Relaxed point defects in Ti3SiC2 (P63/mmc)

Each is one defect in a periodic cell, named by the atoms that it adds and removes. Nearby atoms may have rearranged, and its site needn't be the most stable one. Unless it was free, the lattice is the bulk crystal's, which may come from another functional.

Ga in place of one C atom (C35GaSi18Ti54), relaxed in r2SCAN:
108
Lattice="-9.2022 0 0 4.6011 -7.9694 0 0 0 17.6797" pbc="T T T"
Ti -1.537 -7.967 0.008
Ti 1.537 -7.967 0.008
Ti 0 -5.312 0.015
Ti -4.601 -2.661 0.008
Ti -1.533 -2.657 0.015
Ti 1.533 -2.657 0.015
C -3.069 -7.083 1.274
C 0 -7.083 1.286
C 3.069 -7.083 1.274
C -4.601 -4.429 1.274
C -1.536 -4.429 1.284
C 1.536 -4.429 1.284
C -6.136 -1.772 1.286
C -3.066 -1.772 1.286
C 0 -1.769 1.284
Ti -4.601 -6.198 2.375
Ti -1.538 -6.199 2.387
Ti 1.538 -6.199 2.387
Ti -6.132 -3.546 2.387
Ti -3.07 -3.546 2.387
Ti 0 -3.542 2.391
Ti -7.671 -0.882 2.387
Ti -4.601 -0.885 2.384
Ti -1.532 -0.882 2.387
Si -4.601 -7.945 4.411
Si -6.114 -5.325 4.411
Si -3.088 -5.325 4.411
Si 0 -5.315 4.407
Si -7.667 -2.655 4.407
Si -1.536 -2.655 4.407
Si -4.601 -2.648 4.408
Si -6.128 -0.004 4.408
Si -3.075 -0.004 4.408
Ti -1.527 -6.208 6.419
Ti 1.527 -6.208 6.419
Ti -6.13 -3.531 6.419
Ti -3.072 -3.531 6.419
Ti 0 -3.542 6.413
Ti -7.657 -0.887 6.419
Ti -4.601 -0.885 6.44
Ti -1.545 -0.887 6.419
Ti -4.601 -6.198 6.463
C -3.059 -7.089 7.543
C 0 -7.087 7.542
C 3.059 -7.089 7.543
C -4.601 -4.418 7.543
C -1.522 -4.421 7.525
C 1.522 -4.421 7.525
C -6.132 -1.77 7.542
C -3.07 -1.77 7.542
C 0 -1.784 7.525
Ti -2.961 -5.251 8.762
Ti 0 -5.318 8.825
Ti 2.961 -5.251 8.762
Ti -7.665 -2.654 8.825
Ti -4.601 -2.654 8.828
Ti -1.538 -2.654 8.825
Ti 0 -0.123 8.762
Ti -6.133 -0.001 8.828
Ti -3.069 -0.001 8.828
C -1.517 -6.201 10.119
C 1.517 -6.201 10.119
C -6.14 -3.526 10.119
C -3.062 -3.526 10.119
C 0 -3.542 10.108
C -7.658 -0.898 10.119
C -4.601 -0.885 10.093
C -1.544 -0.898 10.119
Ga -4.601 -6.198 10.231
Ti 0 -7.083 11.209
Ti -1.533 -4.427 11.21
Ti 1.533 -4.427 11.21
Ti -6.136 -1.772 11.209
Ti -3.066 -1.772 11.209
Ti 0 -1.772 11.21
Ti -2.878 -7.193 11.403
Ti 2.878 -7.193 11.403
Ti -4.601 -4.209 11.403
Si -3.017 -5.284 13.282
Si 0 -5.257 13.263
Si 3.017 -5.284 13.282
Si -1.485 -2.684 13.263
Si 1.485 -2.684 13.263
Si -4.601 -2.46 13.296
Si -5.964 -0.098 13.296
Si -3.238 -0.098 13.296
Si 0 -0.058 13.282
Ti -3.054 -7.092 15.261
Ti 0 -7.077 15.329
Ti 3.054 -7.092 15.261
Ti -4.601 -4.412 15.261
Ti -1.527 -4.424 15.318
Ti 1.527 -4.424 15.318
Ti -6.14 -1.774 15.329
Ti -3.062 -1.774 15.329
Ti 0 -1.779 15.318
C -4.601 -6.198 16.364
C -1.538 -6.199 16.405
C 1.538 -6.199 16.405
C -6.132 -3.545 16.405
C -3.07 -3.545 16.405
C 0 -3.542 16.427
C -7.67 -0.881 16.405
C -4.601 -0.885 16.427
C -1.532 -0.881 16.405
Ti -4.601 -7.962 17.671
Ti -6.129 -5.317 17.671
Ti -3.074 -5.317 17.671
